Relaxed surfaces of SnPCl3O3 (P-1)

Miller indices refer to the conventional cell with roughly a = 5.1 Å, b = 8.7 Å, c = 19.7 Å, alpha = 102.8°, beta = 90.4°, gamma = 90.0°. A slab's termination, or an adsorbate's site, needn't be the most stable one. Unless it was free, the lattice is the bulk crystal's, which may come from another functional.

A (001) slab (12 Cl, 12 O, 4 P and 4 Sn atoms), relaxed in r2SCAN with the first 14 atoms held:
32
Lattice="5.0443 0 0 -0.0005 8.6755 0 0 0 31.7187" pbc="T T F"
O 2.69 1.666 11.936
O 0.68 3.199 11.94
O 3.02 4.169 11.939
O 0.167 6.003 11.938
O 3.203 7.538 11.942
O 0.499 8.506 11.942
P 2.128 3.013 12.363
P 4.651 7.35 12.364
Cl 2.129 3.01 14.36
Cl 4.65 7.344 14.363
Cl 1.961 0.175 16.891
Sn 3.221 0.174 18.813
Cl 4.469 2.107 18.796
Cl 4.473 6.919 18.782
Cl 4.649 1.554 7.142
Cl 2.126 5.894 7.142
P 4.649 1.554 9.139
P 2.127 5.892 9.14
O 3.757 0.398 9.564
O 1.052 1.367 9.562
O 4.088 2.901 9.564
O 1.235 4.736 9.564
O 3.575 5.706 9.562
O 1.565 7.239 9.566
Sn 2.128 0.115 10.752
Sn 4.65 4.452 10.751
Cl 1.879 4.509 20.725
Cl 1.982 0.168 20.753
Cl 4.429 2.577 22.675
Sn 0.633 4.509 22.661
Cl 4.428 6.439 22.675
Cl 1.887 4.509 24.588

A (001) slab (12 Cl, 12 O, 4 P and 4 Sn atoms), relaxed in r2SCAN:
32
Lattice="5.0443 0 0 -0.0005 8.6755 0 0 0 34.2827" pbc="T T F"
Cl 2.281 1.575 7.332
Cl 4.835 7.694 8.307
Sn 1.038 0.782 9.097
Cl 4.833 2.545 9.884
Cl 2.282 8.674 10.864
Cl 4.647 1.563 13.531
Cl 2.124 5.895 13.531
P 4.648 1.554 15.53
P 2.126 5.891 15.529
O 3.757 0.398 15.952
O 1.052 1.366 15.952
O 4.087 2.9 15.958
O 1.235 4.735 15.953
O 3.574 5.704 15.95
O 1.566 7.238 15.956
Sn 2.128 0.114 17.141
Sn 4.65 4.452 17.141
O 2.689 1.666 18.327
O 0.681 3.201 18.332
O 3.02 4.169 18.33
O 0.168 6.004 18.325
O 3.203 7.538 18.331
O 0.498 8.507 18.33
P 2.129 3.013 18.753
P 4.651 7.35 18.753
Cl 2.131 3.01 20.752
Cl 4.652 7.341 20.751
Cl 1.973 0.23 23.419
Cl 4.466 6.359 24.398
Sn 3.217 8.123 25.186
Cl 4.465 1.21 25.976
Cl 1.974 7.329 26.951
